Relaxed structures from a DFT study of As substituting for Si at the (103)[010] symmetric tilt grain boundary in C11b WSi2

They can include metastable forms and reference structures, such as a clean host or a free molecule. Learned potentials proposed many of the starting structures, and made any amorphous part.

A periodic cell (AsSi139W70), relaxed in r2SCAN with the first 15 atoms held:
210
Lattice="8.029 -6.1993 0 8.029 6.1993 0 0 0 28.3494" pbc="T T T"
Si 8.029 -5.702 0
W 6.423 -3.681 0
W 9.635 -3.681 0
Si 4.817 -1.635 0
Si 8.029 -1.635 0
Si 11.241 -1.635 0
Si 3.212 0.497 0
Si 6.423 0.497 0
Si 9.635 0.497 0
Si 12.846 0.497 0
W 4.817 2.518 0
W 8.029 2.518 0
W 11.241 2.518 0
Si 6.423 4.564 0
Si 9.635 4.564 0
Si 8.029 -4.107 2.027
Si 3.212 -2.024 2.024
Si 6.423 -2.024 2.024
Si 9.635 -2.024 2.024
Si 12.846 -2.024 2.024
W 1.605 0.031 2.042
W 4.817 0.031 2.041
W 8.028 0.031 2.041
W 11.24 0.031 2.042
W 14.452 0.031 2.041
Si 3.212 2.093 2.027
Si 6.423 2.093 2.027
Si 9.635 2.092 2.026
Si 12.846 2.092 2.027
Si 8.029 4.176 2.024
W 4.817 -2.452 4.049
W 8.029 -2.452 4.05
W 11.24 -2.453 4.05
Si 3.212 -0.396 4.045
Si 6.423 -0.396 4.045
Si 9.635 -0.396 4.046
Si 12.846 -0.396 4.045
W 6.423 3.747 4.049
W 9.635 3.747 4.049
Si 8.029 5.803 4.045
Si 6.423 -4.512 4.059
Si 9.635 -4.512 4.059
Si 4.818 1.688 4.059
Si 8.029 1.687 4.059
Si 11.241 1.687 4.059
W 8.029 -4.946 6.072
Si 6.423 -2.885 6.059
Si 9.635 -2.884 6.059
Si 1.606 -0.806 6.078
Si 4.818 -0.806 6.078
Si 8.029 -0.806 6.079
Si 11.241 -0.806 6.079
Si 14.452 -0.806 6.078
W 3.211 1.254 6.072
W 6.424 1.253 6.071
W 9.635 1.252 6.073
W 12.846 1.253 6.071
Si 4.817 3.314 6.059
Si 8.029 3.314 6.058
Si 11.24 3.314 6.058
Si 4.812 -3.298 8.098
Si 8.027 -3.299 8.101
Si 11.242 -3.299 8.1
W 3.212 -1.239 8.088
W 6.423 -1.238 8.09
W 9.635 -1.24 8.093
W 12.847 -1.238 8.09
Si 1.605 0.821 8.08
Si 4.818 0.82 8.081
Si 8.029 0.82 8.083
Si 11.24 0.82 8.083
Si 14.451 0.82 8.081
Si 6.428 2.901 8.098
Si 9.635 2.899 8.102
W 8.028 4.961 8.088
Si 8.031 -5.796 10.111
W 6.418 -3.731 10.108
W 9.634 -3.733 10.118
Si 4.817 -1.674 10.102
Si 8.028 -1.671 10.102
Si 11.241 -1.671 10.102
Si 3.209 0.403 10.111
Si 6.425 0.411 10.115
Si 9.634 0.412 10.118
Si 12.844 0.411 10.115
W 4.822 2.468 10.108
W 8.029 2.467 10.116
W 11.24 2.467 10.117
Si 6.423 4.526 10.102
Si 9.634 4.527 10.102
Si 7.988 -4.145 12.095
Si 3.207 -2.076 12.138
Si 6.417 -2.072 12.142
Si 9.634 -2.071 12.138
Si 12.852 -2.072 12.142
W 1.606 -0.018 12.106
W 4.814 -0.014 12.12
W 8.027 -0.017 12.124
W 11.242 -0.017 12.124
W 14.455 -0.014 12.12
Si 6.425 2.038 12.143
Si 9.634 2.038 12.145
Si 12.844 2.038 12.143
Si 3.252 2.054 12.095
Si 8.033 4.123 12.138
Si 6.428 -4.564 14.175
As 9.634 -4.565 14.175
W 4.823 -2.507 14.175
W 8.026 -2.509 14.175
W 11.243 -2.509 14.175
Si 3.249 -0.506 14.175
Si 6.417 -0.471 14.175
Si 9.634 -0.478 14.175
Si 12.852 -0.472 14.175
Si 4.813 1.636 14.175
Si 8.03 1.641 14.175
Si 11.239 1.641 14.175
W 6.417 3.692 14.175
W 9.635 3.704 14.175
Si 7.99 5.693 14.175
Si 3.207 -2.076 16.212
Si 6.418 -2.072 16.208
Si 9.635 -2.071 16.212
Si 12.852 -2.072 16.208
W 1.606 -0.018 16.244
W 4.815 -0.014 16.229
W 8.028 -0.017 16.226
W 11.243 -0.017 16.226
W 14.456 -0.014 16.229
Si 6.426 2.038 16.207
Si 9.635 2.038 16.205
Si 12.844 2.038 16.207
Si 8.033 4.123 16.212
Si 7.988 -4.145 16.255
Si 3.252 2.054 16.255
Si 8.032 -5.796 18.239
W 6.418 -3.731 18.241
W 9.635 -3.733 18.232
Si 4.817 -1.674 18.248
Si 8.028 -1.671 18.247
Si 11.241 -1.671 18.247
Si 3.209 0.403 18.239
Si 6.426 0.411 18.235
Si 9.635 0.411 18.232
Si 12.844 0.411 18.235
W 4.823 2.468 18.241
W 8.029 2.467 18.233
W 11.241 2.467 18.233
Si 6.423 4.525 18.248
Si 9.635 4.527 18.247
Si 8.027 -3.299 20.249
Si 11.243 -3.299 20.249
Si 9.635 2.899 20.247
Si 4.813 -3.298 20.252
W 3.213 -1.238 20.261
W 6.423 -1.238 20.259
W 9.635 -1.24 20.257
W 12.847 -1.238 20.26
Si 1.606 0.821 20.27
Si 4.819 0.82 20.269
Si 8.03 0.82 20.267
Si 11.24 0.82 20.267
Si 14.451 0.82 20.269
Si 6.428 2.901 20.252
W 8.028 4.961 20.261
W 8.029 -4.946 22.277
Si 6.423 -2.885 22.291
Si 9.635 -2.884 22.291
Si 1.606 -0.806 22.271
Si 4.818 -0.805 22.272
Si 8.029 -0.805 22.271
Si 11.241 -0.805 22.271
Si 14.452 -0.805 22.272
W 3.212 1.254 22.277
W 6.424 1.253 22.279
W 9.635 1.253 22.277
W 12.846 1.253 22.279
Si 4.818 3.314 22.291
Si 8.03 3.315 22.292
Si 11.24 3.315 22.292
Si 6.423 -4.511 24.291
Si 9.635 -4.511 24.291
W 4.817 -2.452 24.3
W 8.029 -2.452 24.3
W 11.241 -2.452 24.3
Si 3.212 -0.396 24.305
Si 6.424 -0.396 24.304
Si 9.635 -0.396 24.304
Si 12.846 -0.396 24.304
Si 4.818 1.688 24.291
Si 8.03 1.687 24.291
Si 11.241 1.688 24.291
W 6.423 3.747 24.3
W 9.635 3.747 24.301
Si 8.029 5.804 24.305
Si 8.029 -4.107 26.323
Si 3.212 -2.024 26.326
Si 6.424 -2.024 26.326
Si 9.635 -2.024 26.326
Si 12.847 -2.024 26.326
W 1.606 0.031 26.308
W 4.817 0.031 26.308
W 8.029 0.031 26.308
W 11.24 0.031 26.308
W 14.452 0.031 26.308
Si 3.212 2.093 26.323
Si 6.424 2.093 26.323
Si 9.635 2.093 26.323
Si 12.847 2.093 26.323
Si 8.029 4.176 26.326

A periodic cell (AsSi139W70), relaxed in r2SCAN with the first 15 atoms held:
210
Lattice="8.029 -6.1993 0 8.029 6.1993 0 0 0 28.3494" pbc="T T T"
Si 8.029 -5.702 0
W 6.423 -3.681 0
W 9.635 -3.681 0
Si 4.817 -1.635 0
Si 8.029 -1.635 0
Si 11.241 -1.635 0
Si 3.212 0.497 0
Si 6.423 0.497 0
Si 9.635 0.497 0
Si 12.846 0.497 0
W 4.817 2.518 0
W 8.029 2.518 0
W 11.241 2.518 0
Si 6.423 4.564 0
Si 9.635 4.564 0
Si 8.029 -4.107 2.026
Si 3.211 -2.024 2.023
Si 6.423 -2.024 2.023
Si 9.635 -2.024 2.023
Si 12.847 -2.024 2.023
W 1.605 0.031 2.042
W 4.816 0.031 2.042
W 8.028 0.031 2.041
W 11.24 0.031 2.042
W 14.451 0.031 2.041
Si 3.211 2.092 2.026
Si 6.423 2.092 2.026
Si 9.635 2.092 2.026
Si 12.846 2.092 2.026
Si 8.029 4.175 2.023
W 4.817 -2.453 4.049
W 8.029 -2.453 4.05
W 11.24 -2.453 4.05
Si 3.211 -0.397 4.045
Si 6.423 -0.397 4.045
Si 9.635 -0.397 4.045
Si 12.847 -0.397 4.045
W 6.423 3.746 4.049
W 9.635 3.746 4.05
Si 8.03 5.802 4.044
Si 6.424 -4.513 4.059
Si 9.635 -4.513 4.059
Si 4.817 1.687 4.059
Si 8.029 1.687 4.059
Si 11.241 1.687 4.059
W 8.029 -4.947 6.072
Si 6.422 -2.886 6.058
Si 9.634 -2.885 6.057
Si 1.606 -0.807 6.079
Si 4.812 -0.806 6.075
Si 8.027 -0.807 6.076
Si 11.242 -0.807 6.076
Si 14.457 -0.806 6.075
W 3.211 1.252 6.072
W 6.422 1.252 6.073
W 9.634 1.251 6.074
W 12.847 1.252 6.073
Si 4.818 3.313 6.058
Si 8.029 3.313 6.06
Si 11.24 3.313 6.06
Si 4.817 -3.301 8.102
Si 8.032 -3.306 8.101
Si 11.237 -3.307 8.101
W 3.211 -1.241 8.092
W 6.418 -1.239 8.085
W 9.635 -1.241 8.09
W 12.852 -1.239 8.085
Si 1.605 0.818 8.084
Si 4.816 0.819 8.082
Si 8.028 0.821 8.081
Si 11.241 0.821 8.081
Si 14.453 0.819 8.082
Si 6.424 2.898 8.102
Si 9.635 2.9 8.104
W 8.029 4.958 8.092
Si 8.031 -5.793 10.116
W 6.426 -3.734 10.119
W 9.634 -3.742 10.108
Si 4.814 -1.675 10.105
Si 7.991 -1.659 10.063
Si 11.277 -1.658 10.063
Si 3.208 0.406 10.116
Si 6.419 0.411 10.117
Si 9.634 0.415 10.108
Si 12.85 0.411 10.117
W 4.814 2.465 10.119
W 8.027 2.466 10.118
W 11.242 2.466 10.118
Si 6.425 4.524 10.105
Si 9.634 4.522 10.108
Si 3.212 -2.08 12.148
Si 6.415 -2.081 12.147
As 9.634 -2.077 12.145
Si 12.854 -2.081 12.147
W 1.606 -0.015 12.126
W 4.824 -0.023 12.123
W 8.025 -0.015 12.112
W 11.244 -0.015 12.112
W 14.445 -0.023 12.123
Si 6.423 2.037 12.148
Si 9.634 2.034 12.148
Si 12.846 2.037 12.148
Si 8.028 4.119 12.148
Si 7.991 -4.205 12.16
Si 3.249 1.994 12.16
Si 6.414 -4.56 14.186
Si 9.635 -4.566 14.187
W 4.821 -2.504 14.178
W 8.031 -2.5 14.177
W 11.238 -2.5 14.177
Si 3.212 -0.483 14.18
Si 6.424 -0.474 14.181
Si 12.845 -0.473 14.181
Si 9.634 -0.436 14.241
Si 4.826 1.639 14.186
Si 8.022 1.639 14.178
Si 11.247 1.639 14.178
W 6.42 3.695 14.178
W 9.635 3.693 14.177
Si 8.027 5.717 14.18
Si 8.027 -4.157 16.21
Si 3.211 -2.076 16.211
Si 6.42 -2.072 16.215
Si 9.635 -2.071 16.217
Si 12.849 -2.072 16.215
W 1.606 -0.014 16.226
W 4.816 -0.014 16.23
W 8.026 -0.01 16.244
W 11.245 -0.01 16.244
W 14.455 -0.014 16.231
Si 3.213 2.042 16.21
Si 6.424 2.04 16.213
Si 9.635 2.041 16.211
Si 12.845 2.04 16.213
Si 8.03 4.124 16.211
Si 8.029 -5.788 18.233
W 6.424 -3.73 18.236
W 9.635 -3.73 18.233
Si 4.816 -1.671 18.248
Si 3.211 0.411 18.233
Si 6.42 0.413 18.239
Si 9.635 0.411 18.241
Si 12.85 0.413 18.239
W 4.817 2.47 18.236
W 8.029 2.469 18.237
W 11.241 2.469 18.238
Si 6.424 4.528 18.248
Si 9.635 4.527 18.246
Si 8.028 -1.67 18.251
Si 11.242 -1.67 18.251
Si 4.817 -3.298 20.249
Si 8.03 -3.298 20.248
Si 11.24 -3.298 20.248
Si 6.424 2.901 20.248
Si 9.635 2.901 20.248
W 3.211 -1.237 20.261
W 6.422 -1.237 20.262
W 9.635 -1.237 20.263
W 12.848 -1.237 20.262
Si 1.606 0.822 20.267
Si 4.816 0.822 20.268
Si 8.029 0.822 20.269
Si 11.241 0.822 20.269
Si 14.453 0.822 20.268
W 8.03 4.963 20.261
W 8.029 -4.945 22.279
Si 6.423 -2.884 22.291
Si 9.635 -2.884 22.291
Si 1.606 -0.805 22.271
Si 4.817 -0.804 22.271
Si 8.029 -0.804 22.272
Si 11.241 -0.804 22.272
Si 14.453 -0.804 22.271
W 3.211 1.255 22.279
W 6.423 1.254 22.279
W 9.635 1.255 22.279
W 12.847 1.254 22.279
Si 4.818 3.316 22.291
Si 8.029 3.316 22.29
Si 11.241 3.316 22.29
Si 6.424 -4.511 24.291
Si 9.635 -4.511 24.291
W 4.818 -2.452 24.301
W 8.029 -2.452 24.301
W 11.241 -2.452 24.301
Si 3.212 -0.395 24.304
Si 6.423 -0.395 24.304
Si 9.635 -0.395 24.305
Si 12.847 -0.395 24.304
Si 4.818 1.688 24.291
Si 8.029 1.688 24.291
Si 11.241 1.688 24.291
W 6.423 3.748 24.301
W 9.635 3.748 24.301
Si 8.029 5.804 24.304
Si 8.029 -4.107 26.322
Si 3.212 -2.024 26.325
Si 6.424 -2.024 26.326
Si 9.635 -2.024 26.326
Si 12.847 -2.024 26.325
W 1.606 0.031 26.309
W 4.817 0.032 26.309
W 8.029 0.032 26.309
W 11.24 0.032 26.309
W 14.452 0.032 26.309
Si 3.212 2.093 26.322
Si 6.423 2.093 26.322
Si 9.635 2.093 26.322
Si 12.847 2.093 26.322
Si 8.029 4.176 26.325

A periodic cell (AsSi139W70), relaxed in r2SCAN with the first 15 atoms held:
210
Lattice="8.029 -6.1993 0 8.029 6.1993 0 0 0 28.3494" pbc="T T T"
Si 8.029 -5.702 0
W 6.423 -3.681 0
W 9.635 -3.681 0
Si 4.817 -1.635 0
Si 8.029 -1.635 0
Si 11.241 -1.635 0
Si 3.212 0.497 0
Si 6.423 0.497 0
Si 9.635 0.497 0
Si 12.846 0.497 0
W 4.817 2.518 0
W 8.029 2.518 0
W 11.241 2.518 0
Si 6.423 4.564 0
Si 9.635 4.564 0
Si 8.029 -4.106 2.026
Si 3.211 -2.024 2.023
Si 6.423 -2.024 2.023
Si 9.635 -2.024 2.023
Si 12.846 -2.024 2.023
W 1.605 0.032 2.04
W 4.817 0.031 2.041
W 8.028 0.031 2.041
W 11.239 0.032 2.041
W 14.451 0.032 2.04
Si 3.211 2.093 2.026
Si 6.423 2.093 2.026
Si 9.634 2.093 2.026
Si 12.846 2.093 2.026
Si 8.029 4.176 2.023
W 4.817 -2.452 4.048
W 8.029 -2.452 4.049
W 11.24 -2.452 4.048
Si 3.212 -0.396 4.043
Si 6.423 -0.396 4.045
Si 9.634 -0.396 4.045
Si 12.846 -0.396 4.043
W 6.423 3.748 4.047
W 9.634 3.748 4.047
Si 8.029 5.804 4.043
Si 6.423 -4.511 4.057
Si 9.635 -4.511 4.057
Si 4.818 1.688 4.057
Si 8.029 1.688 4.058
Si 11.24 1.688 4.057
W 8.028 -4.944 6.069
Si 6.422 -2.883 6.058
Si 9.635 -2.883 6.058
Si 1.606 -0.805 6.075
Si 4.817 -0.804 6.077
Si 8.029 -0.804 6.079
Si 11.24 -0.804 6.077
Si 14.451 -0.805 6.075
W 3.212 1.255 6.069
W 6.423 1.254 6.072
W 9.634 1.254 6.072
W 12.845 1.255 6.069
Si 4.818 3.316 6.057
Si 8.028 3.313 6.056
Si 11.239 3.316 6.057
Si 4.813 -3.297 8.096
Si 8.028 -3.298 8.098
Si 11.244 -3.297 8.096
W 3.213 -1.237 8.086
W 6.422 -1.237 8.091
W 9.635 -1.237 8.091
W 12.844 -1.237 8.086
Si 1.611 0.823 8.074
Si 4.817 0.822 8.082
Si 8.028 0.823 8.084
Si 11.239 0.822 8.082
Si 14.446 0.823 8.074
Si 6.422 2.9 8.102
Si 9.635 2.9 8.102
W 8.029 4.958 8.084
Si 8.028 -5.822 10.068
W 6.419 -3.727 10.105
W 9.638 -3.727 10.105
Si 4.812 -1.67 10.099
Si 8.028 -1.661 10.099
Si 11.244 -1.67 10.099
Si 3.211 0.409 10.113
Si 6.42 0.416 10.121
Si 9.636 0.416 10.121
Si 12.845 0.409 10.113
W 4.814 2.469 10.116
W 8.028 2.469 10.12
W 11.243 2.469 10.116
Si 6.417 4.523 10.103
Si 9.639 4.523 10.103
As 8.028 -4.157 12.132
Si 3.211 -2.075 12.147
Si 12.846 -2.074 12.147
Si 6.382 -2.035 12.138
Si 9.675 -2.035 12.138
W 1.61 -0.009 12.108
W 4.812 -0.008 12.122
W 8.028 -0.018 12.135
W 11.244 -0.008 12.123
W 14.447 -0.008 12.108
Si 3.219 2.042 12.148
Si 6.422 2.044 12.149
Si 9.634 2.044 12.149
Si 12.838 2.042 12.148
Si 8.028 4.132 12.149
Si 6.406 -4.587 14.219
Si 9.652 -4.587 14.219
W 4.819 -2.504 14.175
W 8.029 -2.502 14.183
W 11.238 -2.504 14.175
Si 3.211 -0.475 14.181
Si 6.427 -0.478 14.185
Si 9.63 -0.478 14.185
Si 12.846 -0.475 14.182
Si 4.814 1.646 14.18
Si 11.244 1.646 14.18
Si 8.029 1.655 14.181
W 6.424 3.708 14.176
W 9.634 3.708 14.176
Si 8.028 5.749 14.196
Si 8.029 -4.173 16.216
Si 3.214 -2.073 16.211
Si 6.429 -2.08 16.21
Si 9.629 -2.08 16.211
Si 12.844 -2.073 16.212
W 4.824 -0.014 16.228
W 8.03 -0.011 16.23
W 11.236 -0.014 16.228
Si 3.216 2.039 16.218
Si 6.424 2.044 16.209
Si 9.634 2.044 16.209
Si 12.841 2.039 16.218
Si 8.029 4.13 16.214
W 1.611 -0.017 16.256
W 14.448 -0.017 16.256
Si 8.029 -5.79 18.247
W 6.423 -3.732 18.242
W 9.636 -3.732 18.242
Si 4.82 -1.673 18.247
Si 8.029 -1.674 18.246
Si 11.239 -1.673 18.247
Si 3.215 0.408 18.241
Si 6.425 0.411 18.233
Si 9.633 0.411 18.233
Si 12.844 0.408 18.241
W 4.818 2.467 18.237
W 8.029 2.47 18.238
W 11.241 2.467 18.237
Si 6.422 4.526 18.254
Si 9.636 4.526 18.254
Si 4.818 -3.3 20.249
Si 8.029 -3.3 20.25
Si 11.241 -3.3 20.249
Si 6.424 2.9 20.25
Si 9.635 2.9 20.25
W 3.215 -1.239 20.265
W 6.424 -1.238 20.262
W 9.635 -1.238 20.262
W 12.844 -1.239 20.265
Si 1.607 0.82 20.271
Si 4.819 0.821 20.269
Si 8.029 0.821 20.267
Si 11.24 0.821 20.269
Si 14.452 0.82 20.271
W 8.029 4.961 20.267
W 8.029 -4.946 22.282
Si 6.424 -2.885 22.291
Si 9.635 -2.885 22.291
Si 1.607 -0.806 22.273
Si 4.819 -0.806 22.272
Si 8.029 -0.806 22.271
Si 11.24 -0.806 22.273
Si 14.452 -0.806 22.273
W 3.212 1.253 22.281
W 6.423 1.253 22.28
W 9.635 1.253 22.28
W 12.846 1.253 22.281
Si 4.817 3.314 22.292
Si 8.029 3.314 22.292
Si 11.241 3.314 22.292
Si 6.424 -4.512 24.291
Si 9.636 -4.512 24.291
W 4.818 -2.453 24.302
W 8.029 -2.453 24.302
W 11.241 -2.453 24.302
Si 3.212 -0.397 24.305
Si 6.424 -0.396 24.305
Si 9.635 -0.397 24.305
Si 12.846 -0.397 24.305
Si 4.818 1.687 24.291
Si 8.03 1.687 24.291
Si 11.241 1.687 24.291
W 6.423 3.747 24.303
W 9.635 3.747 24.303
Si 8.029 5.803 24.306
Si 8.029 -4.107 26.323
Si 3.212 -2.024 26.326
Si 6.424 -2.024 26.326
Si 9.635 -2.024 26.326
Si 12.847 -2.024 26.326
W 1.606 0.031 26.31
W 4.818 0.031 26.31
W 8.029 0.031 26.31
W 11.241 0.031 26.31
W 14.452 0.031 26.31
Si 3.212 2.092 26.323
Si 6.424 2.092 26.323
Si 9.635 2.092 26.323
Si 12.847 2.092 26.323
Si 8.03 4.175 26.326

A periodic cell (AsSi139W70), relaxed in r2SCAN with the first 15 atoms held:
210
Lattice="8.029 -6.1993 0 8.029 6.1993 0 0 0 28.3494" pbc="T T T"
Si 8.029 -5.702 0
W 6.423 -3.681 0
W 9.635 -3.681 0
Si 4.817 -1.635 0
Si 8.029 -1.635 0
Si 11.241 -1.635 0
Si 3.212 0.497 0
Si 6.423 0.497 0
Si 9.635 0.497 0
Si 12.846 0.497 0
W 4.817 2.518 0
W 8.029 2.518 0
W 11.241 2.518 0
Si 6.423 4.564 0
Si 9.635 4.564 0
Si 8.029 -4.107 2.025
Si 3.212 -2.025 2.023
Si 6.423 -2.025 2.022
Si 9.635 -2.025 2.022
Si 12.847 -2.025 2.022
W 1.605 0.031 2.037
W 4.817 0.031 2.037
W 8.028 0.031 2.037
W 11.24 0.031 2.037
W 14.452 0.031 2.037
Si 3.212 2.093 2.025
Si 6.423 2.093 2.025
Si 9.635 2.093 2.026
Si 12.847 2.093 2.025
Si 8.03 4.175 2.022
W 4.817 -2.452 4.045
W 8.028 -2.452 4.043
W 11.241 -2.452 4.043
Si 3.211 -0.397 4.043
Si 6.423 -0.397 4.042
Si 9.635 -0.397 4.041
Si 12.847 -0.397 4.042
W 6.424 3.747 4.045
W 9.635 3.747 4.045
Si 8.03 5.803 4.043
Si 6.424 -4.512 4.056
Si 9.635 -4.512 4.056
Si 4.817 1.687 4.056
Si 8.029 1.687 4.056
Si 11.241 1.687 4.056
W 8.029 -4.945 6.066
Si 6.422 -2.885 6.055
Si 9.635 -2.884 6.054
Si 1.606 -0.805 6.076
Si 4.815 -0.805 6.074
Si 8.027 -0.805 6.072
Si 11.242 -0.805 6.072
Si 14.455 -0.805 6.074
W 3.211 1.254 6.066
W 6.422 1.254 6.065
W 9.635 1.254 6.064
W 12.848 1.254 6.065
Si 4.818 3.315 6.055
Si 8.029 3.315 6.057
Si 11.24 3.315 6.057
Si 4.817 -3.298 8.098
Si 8.028 -3.298 8.096
Si 11.241 -3.298 8.096
W 3.21 -1.237 8.086
W 6.416 -1.237 8.078
W 9.635 -1.237 8.071
W 12.853 -1.237 8.078
Si 1.606 0.822 8.08
Si 4.815 0.823 8.079
Si 8.027 0.822 8.074
Si 11.242 0.822 8.074
Si 14.454 0.823 8.079
Si 6.423 2.901 8.098
Si 9.635 2.9 8.098
W 8.031 4.963 8.086
Si 8.031 -5.785 10.118
W 6.423 -3.73 10.11
W 9.635 -3.728 10.109
Si 4.813 -1.671 10.103
Si 8.022 -1.666 10.083
Si 11.247 -1.666 10.083
Si 3.209 0.414 10.118
Si 6.417 0.409 10.104
Si 9.635 0.407 10.091
Si 12.852 0.409 10.104
W 4.817 2.47 10.11
W 8.029 2.471 10.104
W 11.24 2.471 10.104
Si 6.426 4.528 10.103
Si 9.634 4.527 10.106
Si 8.026 -4.152 12.146
Si 3.21 -2.078 12.142
Si 6.42 -2.067 12.137
Si 9.635 -2.079 12.089
Si 12.85 -2.067 12.137
W 1.606 -0.011 12.129
W 4.81 -0.011 12.123
W 8.012 -0.006 12.063
W 11.257 -0.007 12.062
W 14.459 -0.011 12.123
Si 3.214 2.047 12.146
Si 6.419 2.04 12.134
Si 9.634 2.028 12.132
Si 12.849 2.04 12.133
Si 8.03 4.122 12.142
Si 6.416 -4.554 14.175
Si 9.635 -4.536 14.175
W 4.824 -2.498 14.175
W 8.032 -2.475 14.175
W 11.237 -2.475 14.175
Si 3.209 -0.481 14.175
Si 6.421 -0.456 14.175
Si 12.847 -0.456 14.175
As 9.634 -0.436 14.175
Si 4.824 1.645 14.175
Si 8 1.656 14.175
Si 11.269 1.655 14.175
W 6.416 3.701 14.175
W 9.635 3.685 14.175
Si 8.031 5.718 14.175
Si 8.026 -4.153 16.204
Si 3.21 -2.078 16.209
Si 6.42 -2.067 16.213
Si 12.849 -2.067 16.213
W 1.606 -0.011 16.221
W 4.81 -0.011 16.227
W 14.459 -0.011 16.227
Si 3.214 2.047 16.204
Si 6.419 2.04 16.216
Si 9.634 2.028 16.218
Si 12.849 2.04 16.216
Si 8.03 4.122 16.208
Si 9.634 -2.079 16.261
W 8.012 -0.007 16.287
W 11.257 -0.007 16.287
Si 8.031 -5.785 18.232
W 6.423 -3.73 18.239
W 9.635 -3.728 18.241
Si 4.813 -1.672 18.247
Si 3.209 0.414 18.232
Si 6.417 0.409 18.246
Si 12.852 0.409 18.246
W 4.817 2.47 18.239
W 8.029 2.471 18.245
W 11.24 2.471 18.245
Si 6.426 4.528 18.247
Si 9.634 4.527 18.244
Si 8.022 -1.667 18.267
Si 11.247 -1.667 18.267
Si 9.635 0.407 18.259
Si 4.817 -3.298 20.251
Si 8.028 -3.298 20.254
Si 11.241 -3.298 20.254
W 3.21 -1.237 20.264
W 6.416 -1.237 20.272
W 9.635 -1.237 20.279
W 12.853 -1.237 20.272
Si 1.606 0.822 20.27
Si 4.815 0.823 20.271
Si 8.027 0.822 20.276
Si 11.242 0.822 20.276
Si 14.454 0.823 20.271
Si 6.423 2.901 20.251
Si 9.635 2.9 20.251
W 8.031 4.963 20.264
W 8.029 -4.945 22.284
Si 6.422 -2.884 22.295
Si 9.635 -2.884 22.296
Si 1.606 -0.805 22.273
Si 4.815 -0.805 22.276
Si 8.027 -0.805 22.278
Si 11.242 -0.805 22.278
Si 14.455 -0.805 22.276
W 3.211 1.254 22.284
W 6.422 1.254 22.285
W 9.635 1.255 22.286
W 12.847 1.254 22.285
Si 4.818 3.315 22.294
Si 8.029 3.315 22.293
Si 11.24 3.315 22.293
Si 6.424 -4.512 24.294
Si 9.635 -4.511 24.294
W 4.817 -2.452 24.305
W 8.028 -2.452 24.307
W 11.241 -2.452 24.306
Si 3.211 -0.396 24.307
Si 6.422 -0.396 24.308
Si 9.635 -0.396 24.308
Si 12.847 -0.396 24.308
Si 4.817 1.688 24.294
Si 8.029 1.688 24.293
Si 11.241 1.688 24.293
W 6.424 3.747 24.305
W 9.635 3.747 24.304
Si 8.03 5.803 24.307
Si 8.029 -4.107 26.324
Si 3.212 -2.024 26.327
Si 6.423 -2.025 26.327
Si 9.635 -2.025 26.327
Si 12.847 -2.025 26.327
W 1.605 0.032 26.312
W 4.817 0.032 26.312
W 8.028 0.031 26.313
W 11.24 0.032 26.313
W 14.452 0.032 26.312
Si 3.212 2.093 26.324
Si 6.423 2.093 26.324
Si 9.635 2.093 26.324
Si 12.847 2.093 26.324
Si 8.029 4.175 26.327
